Relaxed structures: I4/mcm W5Si3(101) on Pm-3m LaCd(111)

2 cells of W5Si3(101) on 4 of LaCd(111), with [010] along [1-21]; the film is strained by +2.4% and −0.3% in the plane and −0.7% along its normal. The learned potential PET-MAD placed the film on the substrate, for up to three pairs of terminations. DFT then relaxed up to 6 Å on each side of the interface, with the rest of the substrate held and the rest of the film rigid, and the same atoms of each slab alone.

The interface (24 Cd, 24 La, 36 Si and 60 W atoms), relaxed in r2SCAN+rVV10:
144
Lattice="0 9.5659 0 -11.0457 0 0 0 0 38.4" pbc="T T F"
Cd -11.042 3.183 6.739
Cd -5.519 3.183 6.739
Cd -8.28 7.966 6.739
Cd -2.758 7.966 6.739
La -8.286 1.587 7.618
La -2.763 1.587 7.618
La -5.524 6.37 7.618
La -0.001 6.37 7.618
Cd -8.288 4.779 8.525
Cd -2.765 4.779 8.525
Cd -5.526 9.562 8.525
Cd -0.004 9.562 8.525
La -5.528 3.186 9.877
La -0.005 3.186 9.877
La -8.29 7.968 9.877
La -2.767 7.968 9.877
Cd -8.288 1.596 10.93
Cd -2.765 1.596 10.93
Cd -5.526 6.379 10.93
Cd -0.004 6.379 10.93
La -5.523 0 12.045
La 0 0 12.045
La -8.284 4.783 12.045
La -2.761 4.783 12.045
Cd -5.523 3.189 13.173
Cd 0 3.189 13.173
Cd -8.284 7.972 13.173
Cd -2.761 7.972 13.173
La -2.692 1.491 14.409
La -5.532 6.381 14.366
La -8.266 1.536 14.506
La -11.021 6.451 14.492
Cd -8.383 4.827 15.194
Cd -5.409 0.028 15.348
Cd -2.646 4.509 15.335
Cd -11.019 0.074 15.641
La -2.649 7.568 16.082
La -5.569 3.748 16.546
La -0.03 3.203 16.988
La -7.805 7.729 17.102
Cd -9.298 0.926 17.878
Cd -10.78 7.688 17.862
Cd -4.915 6.694 18.03
Cd -3.149 2.801 18.102
La -6.232 0.721 18.45
La -8.159 4.571 18.457
La -2.501 9.422 18.455
La -1.683 5.421 18.686
W -5.365 4.774 20.048
W -10.89 0.076 20.125
W -1.08 2.492 20.398
Si -10.342 4.321 20.38
W -6.491 7.325 20.383
Si -8.403 9.032 20.429
Si -6.715 2.729 20.515
W -4.169 2.046 20.628
W -9.693 6.854 20.59
Si -1.168 7.541 20.599
Si -4.669 9.106 20.578
W -9.156 1.963 20.764
W -3.617 6.782 20.864
Si -3.134 4.293 21.076
W -7.901 4.841 21.46
W -2.333 0.065 21.551
W -6.613 0.547 21.999
W -1.02 5.354 22.075
Si -0.156 1.122 22.442
Si -5.756 5.905 22.431
W -7.788 7.553 22.626
W -2.191 2.678 22.724
W -5.293 3.439 22.742
Si -7.778 2.684 22.783
Si -2.237 7.476 22.843
W -10.8 8.212 22.762
W -10.322 3.443 22.928
W -4.815 8.202 22.991
Si -4.304 1.101 23.121
Si -9.786 5.893 23.091
W -9.027 0.551 23.561
W -3.535 5.341 23.559
W -7.697 4.859 24.216
W -2.172 0.071 24.276
Si -1.357 4.311 24.568
Si -6.882 9.089 24.56
W -6.391 1.963 24.868
W -3.379 2.695 24.947
W -0.868 6.745 24.886
W -8.902 7.478 24.921
Si -8.921 2.699 24.963
Si -3.401 7.475 24.989
W -0.422 1.988 25.086
W -5.963 6.763 25.079
Si -5.436 4.306 25.321
Si -10.959 9.089 25.321
W -4.641 0.058 25.726
W -10.164 4.841 25.726
W -8.827 0.553 26.381
W -3.304 5.336 26.381
Si -2.507 1.089 26.786
Si -8.03 5.872 26.786
W -7.538 3.412 27.027
W -2.015 8.195 27.027
Si -10.088 2.699 27.121
Si -4.565 7.482 27.121
W -4.561 2.687 27.154
W -1.575 3.423 27.249
W -10.083 7.47 27.154
W -7.098 8.206 27.249
Si -6.606 1.087 27.535
Si -1.083 5.87 27.535
W -0.261 0.545 27.907
W -5.784 5.327 27.907
W -4.479 0.058 28.531
W -10.002 4.841 28.531
Si -3.647 4.317 28.937
Si -9.17 9.101 28.937
W -8.682 1.981 29.126
W -3.159 6.764 29.126
Si -0.22 2.711 29.276
Si -5.743 7.494 29.276
W -2.698 1.982 29.432
W -5.691 2.686 29.387
W -8.221 6.765 29.432
W -0.168 7.469 29.387
Si -7.705 4.319 29.508
Si -2.183 9.102 29.508
W -6.937 0.069 30.127
W -1.414 4.851 30.127
W -0.039 0.621 30.711
W -5.562 5.404 30.711
W -9.79 3.428 31.119
W -4.267 8.211 31.119
Si -4.956 1.113 31.384
W -3.748 3.348 31.383
Si -10.479 5.896 31.384
W -9.271 8.131 31.383
W -6.977 2.936 31.527
W -1.454 7.719 31.527
Si -8.758 1.106 31.675
Si -1.221 2.785 31.691
Si -3.235 5.889 31.675
Si -6.744 7.568 31.691
W -2.485 0.575 31.833
W -8.008 5.357 31.833

The strained slab of I4/mcm W5Si3(101) alone (36 Si and 60 W atoms), relaxed in r2SCAN+rVV10:
96
Lattice="0 9.5659 0 -11.0457 0 0 0 0 25.6" pbc="T T F"
Si -6.707 2.617 7.13
W -5.37 4.757 7.068
Si -1.183 7.401 7.134
Si -8.383 9.04 7.149
W -10.891 9.541 7.066
Si -10.224 4.286 7.165
Si -2.863 4.258 7.164
Si -4.702 9.071 7.163
W -0.963 2.467 7.261
W -6.484 7.25 7.259
W -4.154 2.091 7.472
W -9.675 6.876 7.472
W -9.152 1.927 7.672
W -3.632 6.715 7.673
W -7.894 4.762 8.121
W -2.373 9.545 8.123
W -6.599 0.515 8.752
W -1.072 5.301 8.754
Si -0.258 1.092 9.292
Si -5.784 5.876 9.294
W -2.278 2.739 9.389
W -7.806 7.525 9.385
W -5.297 3.405 9.468
W -10.821 8.186 9.47
Si -7.752 2.654 9.557
Si -2.229 7.437 9.557
W -10.316 3.402 9.708
W -4.794 8.186 9.707
Si -4.298 1.068 9.859
Si -9.82 5.85 9.861
W -9.045 0.489 10.326
W -3.522 5.271 10.323
W -2.191 0.046 10.948
W -7.713 4.829 10.948
Si -1.366 4.267 11.3
Si -6.889 9.049 11.3
W -6.402 1.911 11.621
W -0.88 6.694 11.622
Si -8.93 2.654 11.713
W -3.402 2.656 11.678
W -8.924 7.439 11.678
Si -3.408 7.437 11.713
W -0.463 1.95 11.827
W -5.984 6.733 11.826
Si -5.451 4.268 12.065
Si -10.974 9.051 12.065
W -4.656 0.02 12.471
W -10.179 4.803 12.471
W -8.842 0.515 13.126
W -3.319 5.298 13.126
Si -2.522 1.051 13.53
Si -8.045 5.834 13.53
W -7.553 3.373 13.771
W -2.031 8.156 13.771
W -4.576 2.649 13.898
Si -10.104 2.661 13.866
W -10.099 7.432 13.898
Si -4.581 7.444 13.866
W -1.59 3.385 13.994
W -7.113 8.168 13.994
Si -6.621 1.049 14.28
Si -1.098 5.832 14.28
W -0.276 0.506 14.652
W -5.799 5.289 14.652
W -4.494 0.02 15.275
W -10.017 4.803 15.275
Si -3.663 4.279 15.682
Si -9.186 9.062 15.682
W -8.698 1.942 15.87
W -3.175 6.725 15.87
Si -0.235 2.673 16.02
Si -5.758 7.456 16.02
W -5.707 2.647 16.131
W -0.184 7.43 16.131
W -2.713 1.944 16.176
W -8.236 6.727 16.176
Si -7.721 4.281 16.252
Si -2.198 9.064 16.252
W -6.952 0.03 16.871
W -1.429 4.813 16.871
W -0.055 0.583 17.455
W -5.577 5.366 17.455
W -9.806 3.39 17.864
W -4.283 8.173 17.864
Si -4.971 1.075 18.128
W -3.764 3.31 18.128
Si -10.494 5.858 18.128
W -9.286 8.093 18.128
W -6.993 2.898 18.271
W -1.47 7.681 18.271
Si -8.774 1.068 18.419
Si -1.236 2.747 18.435
Si -3.251 5.851 18.419
Si -6.759 7.53 18.435
W -2.5 0.536 18.577
W -8.023 5.319 18.577

The interface (24 Cd, 24 La, 36 Si and 60 W atoms), relaxed in r2SCAN+rVV10:
144
Lattice="0 9.5659 0 -11.0457 0 0 0 0 38.4" pbc="T T F"
Cd -11.042 3.183 6.533
Cd -5.519 3.183 6.533
Cd -8.28 7.966 6.533
Cd -2.758 7.966 6.533
La -8.286 1.587 7.412
La -2.763 1.587 7.412
La -5.524 6.37 7.412
La -0.001 6.37 7.412
Cd -8.288 4.779 8.319
Cd -2.765 4.779 8.319
Cd -5.526 9.562 8.319
Cd -0.004 9.562 8.319
La -5.528 3.186 9.671
La -0.005 3.186 9.671
La -8.29 7.968 9.671
La -2.767 7.968 9.671
Cd -8.288 1.596 10.724
Cd -2.765 1.596 10.724
Cd -5.526 6.379 10.724
Cd -0.004 6.379 10.724
La -5.523 0 11.839
La 0 0 11.839
La -8.284 4.783 11.839
La -2.761 4.783 11.839
Cd -5.523 3.189 12.967
Cd 0 3.189 12.967
Cd -8.284 7.972 12.967
Cd -2.761 7.972 12.967
La -5.506 6.308 14.025
La -8.388 1.642 14.119
La -10.92 6.297 14.196
La -2.712 1.629 14.267
Cd -5.644 9.521 14.943
Cd -2.599 4.774 15.037
Cd -0.108 9.491 15.094
Cd -8.109 4.692 15.264
La -2.813 7.943 16.406
La -8.414 8.023 16.529
La -5.118 2.983 16.649
Cd -5.943 6.431 17.105
Cd -7.949 1.861 17.244
La -0.213 3.565 17.547
Cd -0.1 6.677 17.513
Cd -2.381 1.342 17.693
La -5.303 9.498 18.08
La -10.32 0.226 18.237
La -3.513 5.21 18.154
La -8.176 4.709 18.583
W -3.66 2.455 19.924
W -9.512 7.301 19.916
Si -7.61 8.93 19.857
Si -9.502 2.5 20.006
Si -3.766 7.525 19.983
W -6.947 1.847 20.136
W -1.304 6.603 20.104
Si -5.762 4.112 20.192
Si -1.872 4.189 20.155
W -6.277 6.681 20.246
W -0.968 1.841 20.411
Si -0.604 8.921 20.643
W -10.598 4.619 21.011
W -5.167 9.435 21.045
W -9.375 0.338 21.541
W -3.827 5.195 21.533
Si -8.354 5.722 21.545
Si -3.01 0.913 21.842
W -5.02 2.563 22.157
W -8.077 3.258 22.162
W -10.463 7.246 22.244
Si -10.542 2.482 22.319
Si -5.027 7.258 22.277
W -2.551 7.992 22.261
W -7.599 8.005 22.422
W -2.081 3.22 22.534
Si -7.096 0.908 22.616
Si -1.527 5.674 22.591
W -6.346 5.123 23.005
W -0.818 0.35 23.071
W -4.99 9.435 23.737
W -10.49 4.645 23.765
Si -4.169 4.125 24.057
Si -9.685 8.9 24.078
W -9.168 1.774 24.34
W -6.17 2.497 24.416
W -3.669 6.552 24.369
W -0.652 7.26 24.443
Si -0.669 2.491 24.493
Si -6.211 7.264 24.453
W -3.245 1.764 24.575
W -8.744 6.558 24.564
Si -8.211 4.098 24.782
Si -2.712 8.879 24.82
W -1.929 4.633 25.222
W -7.452 9.416 25.222
W -0.592 0.346 25.877
W -6.115 5.129 25.877
Si -5.318 0.882 26.282
Si -10.841 5.665 26.282
W -10.349 3.204 26.523
W -4.826 7.987 26.523
W -7.359 2.489 26.639
Si -1.834 2.487 26.64
Si -7.357 7.27 26.64
W -1.836 7.272 26.639
W -4.363 3.202 26.751
W -9.886 7.985 26.751
Si -9.388 0.887 26.966
Si -3.865 5.67 26.966
W -3.073 0.338 27.382
W -8.596 5.12 27.382
W -1.758 4.64 28.035
W -7.28 9.423 28.035
Si -6.474 4.117 28.436
Si -0.951 8.9 28.436
W -0.447 1.78 28.645
W -5.969 6.563 28.645
Si -2.998 2.485 28.791
Si -8.521 7.268 28.791
W -5.506 1.808 28.937
W -8.525 2.473 28.865
W -11.029 6.591 28.937
W -3.002 7.255 28.865
Si -10.541 4.111 29.06
Si -5.018 8.894 29.06
W -4.197 4.659 29.523
W -9.72 9.442 29.523
W -2.872 0.328 30.181
W -8.395 5.111 30.181
W -1.606 3.325 30.684
W -7.129 8.108 30.684
Si -7.644 1.05 30.864
W -6.435 3.278 30.935
Si -2.121 5.833 30.864
W -0.912 8.061 30.935
W -9.822 2.531 31.047
W -4.299 7.314 31.047
Si -4.004 2.398 31.173
Si -9.527 7.181 31.173
W -5.292 0.25 31.406
W -10.814 5.033 31.406
Si -0.782 1.024 31.463
Si -6.305 5.807 31.463
W -4.119 4.714 31.981
W -9.641 9.497 31.981

The strained slab of I4/mcm W5Si3(101) alone (36 Si and 60 W atoms), relaxed in r2SCAN+rVV10:
96
Lattice="0 9.5659 0 -11.0457 0 0 0 0 25.6" pbc="T T F"
Si -1.906 4.187 6.717
Si -7.429 8.97 6.718
Si -9.304 2.582 6.884
Si -3.781 7.365 6.885
W -3.882 2.611 6.964
W -9.405 7.394 6.964
W -6.848 1.83 7.164
Si -6.027 4.231 7.204
W -1.325 6.612 7.165
Si -0.504 9.014 7.204
W -0.801 1.983 7.333
W -6.325 6.766 7.334
W -10.676 4.627 7.889
W -5.153 9.41 7.889
W -9.362 0.317 8.296
W -3.839 5.1 8.296
Si -2.854 0.861 8.368
Si -8.378 5.644 8.371
W -4.942 2.514 9.119
W -7.995 3.261 9.115
W -10.465 7.297 9.119
W -2.472 8.044 9.116
Si -10.432 2.493 9.207
Si -4.909 7.276 9.207
W -2.03 3.196 9.33
W -7.553 7.98 9.33
Si -7.078 0.879 9.536
Si -1.556 5.661 9.536
W -0.769 0.356 9.885
W -6.291 5.14 9.886
W -10.47 4.666 10.613
W -4.948 9.449 10.613
Si -4.138 4.125 10.961
Si -9.661 8.908 10.961
W -9.142 1.758 11.238
W -3.619 6.542 11.238
W -6.149 2.501 11.337
W -0.626 7.284 11.337
W -3.194 1.787 11.441
Si -0.64 2.489 11.35
W -8.717 6.57 11.44
Si -6.163 7.272 11.35
Si -8.198 4.111 11.697
Si -2.675 8.894 11.697
W -1.889 4.639 12.106
W -7.412 9.422 12.106
W -0.552 0.352 12.761
W -6.075 5.135 12.761
Si -5.278 0.888 13.166
Si -10.801 5.671 13.166
W -10.309 3.21 13.407
W -4.786 7.993 13.407
W -7.319 2.495 13.523
Si -1.794 2.493 13.524
Si -7.317 7.276 13.524
W -1.796 7.278 13.523
W -4.323 3.208 13.635
W -9.846 7.991 13.635
Si -9.348 0.893 13.85
Si -3.825 5.676 13.85
W -3.033 0.344 14.266
W -8.556 5.127 14.266
W -1.717 4.646 14.919
W -7.24 9.429 14.919
Si -6.434 4.123 15.32
Si -0.911 8.906 15.32
W -0.406 1.786 15.529
W -5.929 6.569 15.529
W -8.485 2.478 15.749
Si -2.958 2.491 15.675
Si -8.48 7.274 15.675
W -2.962 7.261 15.749
W -5.466 1.814 15.821
W -10.989 6.597 15.821
Si -10.501 4.117 15.944
Si -4.978 8.9 15.944
W -4.157 4.665 16.407
W -9.68 9.448 16.407
W -2.832 0.334 17.065
W -8.355 5.117 17.065
W -1.566 3.331 17.568
W -7.089 8.114 17.568
Si -7.604 1.056 17.748
Si -2.081 5.839 17.748
W -6.395 3.284 17.819
W -0.872 8.067 17.819
W -9.782 2.537 17.931
W -4.259 7.32 17.931
Si -3.964 2.404 18.057
Si -9.486 7.188 18.057
W -5.251 0.256 18.29
Si -0.742 1.03 18.347
W -10.774 5.039 18.29
Si -6.265 5.813 18.347
W -4.078 4.72 18.865
W -9.601 9.503 18.865

The interface (24 Cd, 24 La, 36 Si and 60 W atoms), relaxed in r2SCAN+rVV10:
144
Lattice="0 9.5659 0 -11.0457 0 0 0 0 38.4" pbc="T T F"
La -8.287 4.775 6.555
La -2.764 4.775 6.555
La -5.525 9.558 6.555
La -0.002 9.558 6.555
Cd -5.524 3.183 7.551
Cd -0.002 3.183 7.551
Cd -8.286 7.966 7.551
Cd -2.763 7.966 7.551
La -8.284 1.592 8.637
La -2.761 1.592 8.637
La -5.522 6.375 8.637
La 0.001 6.375 8.637
Cd -5.526 0 9.752
Cd -0.003 0 9.752
Cd -8.287 4.783 9.752
Cd -2.764 4.783 9.752
La -5.529 3.186 10.905
La -0.007 3.186 10.905
La -8.291 7.969 10.905
La -2.768 7.969 10.905
Cd -8.284 1.594 12.006
Cd -2.761 1.594 12.006
Cd -5.523 6.377 12.006
Cd 0 6.377 12.006
La -5.523 0 13.133
La 0 0 13.133
La -8.284 4.783 13.133
La -2.761 4.783 13.133
Cd -2.609 7.829 14.289
Cd -0.188 3.073 14.423
Cd -8.28 8.031 14.352
Cd -5.536 3.39 14.809
La -2.972 1.409 15.059
La -8.345 1.71 15.229
La -10.815 6.19 15.326
La -5.576 6.661 15.631
Cd -0.265 9.459 16.218
Cd -2.42 4.362 16.333
Cd -5.696 0.468 16.595
Cd -8.116 4.736 17.069
La -2.264 7.396 17.783
La -11.015 2.555 17.998
Cd -2.926 1.269 18.118
Cd -7.528 1.97 18.3
La -8.964 8.372 18.317
La -4.829 4.038 18.562
Cd -10.767 5.626 18.557
Cd -5.26 8.207 18.684
W -8.312 4.229 20.075
Si -2.022 4.812 20.29
W -2.676 9.141 20.349
Si -0.167 0.085 20.444
W -9.301 1.771 20.537
Si -7.452 0.04 20.56
Si -4.107 1.675 20.571
Si -9.456 6.461 20.641
W -3.817 6.604 20.595
W -6.984 7.121 20.704
W -1.545 2.235 20.764
W -0.917 7.202 20.887
W -6.489 2.416 21.019
Si -6.027 4.881 21.131
W -10.737 4.289 21.409
W -5.173 9.113 21.595
W -3.866 3.832 22.102
W -9.437 8.611 22.087
Si -8.636 3.249 22.567
Si -3.038 8.019 22.607
W -10.662 1.582 22.712
W -8.11 5.702 22.8
W -5.054 6.453 22.813
W -2.619 0.945 22.852
Si -5.064 1.683 22.92
Si -10.605 6.434 22.85
W -2.091 5.685 22.992
W -7.657 0.936 23.058
Si -1.59 3.261 23.203
Si -7.141 8.048 23.202
W -6.362 3.81 23.644
W -0.82 8.603 23.635
W -10.537 4.283 24.287
W -5.016 9.07 24.339
Si -9.728 0.052 24.641
Si -4.201 4.84 24.646
W -9.227 7.179 24.929
W -0.705 1.664 25.011
W -3.713 2.416 24.968
Si -0.715 6.449 25.035
W -6.231 6.457 25.027
Si -6.242 1.667 25.063
W -8.801 2.374 25.149
W -3.26 7.15 25.163
Si -2.76 0.057 25.401
Si -8.283 4.84 25.401
W -1.965 4.305 25.806
W -7.488 9.088 25.806
W -6.151 3.809 26.462
W -0.628 8.592 26.462
Si -10.877 3.273 26.866
Si -5.354 8.056 26.866
W -4.863 0.951 27.107
W -10.385 5.734 27.107
Si -7.412 1.664 27.201
W -1.885 1.676 27.234
Si -1.89 6.447 27.201
W -7.408 6.459 27.234
W -9.945 0.94 27.329
W -4.422 5.723 27.329
Si -3.93 3.276 27.615
Si -9.453 8.059 27.615
W -8.631 3.818 27.987
W -3.108 8.601 27.987
W -1.804 4.305 28.611
W -7.326 9.088 28.611
Si -0.972 0.045 29.017
Si -6.495 4.828 29.017
W -6.007 2.382 29.206
W -0.484 7.165 29.206
Si -8.59 1.652 29.356
Si -3.067 6.435 29.356
W -3.016 1.677 29.467
W -0.022 2.38 29.512
W -8.539 6.46 29.467
W -5.545 7.163 29.512
Si -5.03 0.043 29.588
Si -10.553 4.826 29.588
W -4.261 4.294 30.207
W -9.784 9.077 30.207
W -8.409 3.742 30.791
W -2.886 8.525 30.791
W -7.115 0.934 31.199
W -1.592 5.718 31.199
W -1.073 1.015 31.463
Si -2.28 3.25 31.464
W -6.595 5.798 31.463
Si -7.803 8.033 31.464
W -4.302 1.427 31.607
W -9.825 6.21 31.607
Si -9.591 1.577 31.77
Si -6.083 3.257 31.755
Si -4.068 6.36 31.77
Si -0.56 8.04 31.755
W -10.855 3.788 31.913
W -5.332 8.571 31.913
